Relaxed crystal structures

Nd2CoRuSi2 (P-4m2), relaxed in r2SCAN:
{"group": "P-4m2", "cell": {"a": 4.078, "c": 7.083}, "sites": [["Nd", "2g", 0, 0.5, 0.3177], ["Co", "1a", 0, 0, 0], ["Ru", "1b", 0.5, 0.5, 0], ["Si", "2g", 0, 0.5, 0.8285]]}

Zr2SiAsPo2 (P-4m2), relaxed in r2SCAN:
{"group": "P-4m2", "cell": {"a": 3.789, "c": 10.667}, "sites": [["Zr", "2g", 0, 0.5, 0.1931], ["Si", "1a", 0, 0, 0], ["As", "1b", 0.5, 0.5, 0], ["Po", "2g", 0, 0.5, 0.6655]]}

Ti2SiAsTe2 (P-4m2), relaxed in r2SCAN:
{"group": "P-4m2", "cell": {"a": 3.605, "c": 10.041}, "sites": [["Ti", "2g", 0, 0.5, 0.1947], ["Si", "1a", 0, 0, 0], ["As", "1b", 0.5, 0.5, 0], ["Te", "2g", 0, 0.5, 0.6727]]}

HfAs2 (P4/nmm), relaxed in r2SCAN:
{"group": "P4/nmm", "origin": 1, "cell": {"a": 3.743, "c": 8.082}, "sites": [["Hf", "2c", 0, 0.5, 0.2696], ["As", "2a", 0, 0, 0], ["As", "2c", 0, 0.5, 0.6178]]}

Pr2FeRuSi2 (P-4m2), relaxed in r2SCAN:
{"group": "P-4m2", "cell": {"a": 4.095, "c": 7.287}, "sites": [["Pr", "2g", 0, 0.5, 0.3229], ["Fe", "1a", 0, 0, 0], ["Ru", "1b", 0.5, 0.5, 0], ["Si", "2g", 0, 0.5, 0.8235]]}

Ta2SiAs3 (P-4m2), relaxed in r2SCAN:
{"group": "P-4m2", "cell": {"a": 3.597, "c": 7.77}, "sites": [["Ta", "2g", 0, 0.5, 0.2561], ["Si", "1a", 0, 0, 0], ["As", "1b", 0.5, 0.5, 0], ["As", "2g", 0, 0.5, 0.6135]]}
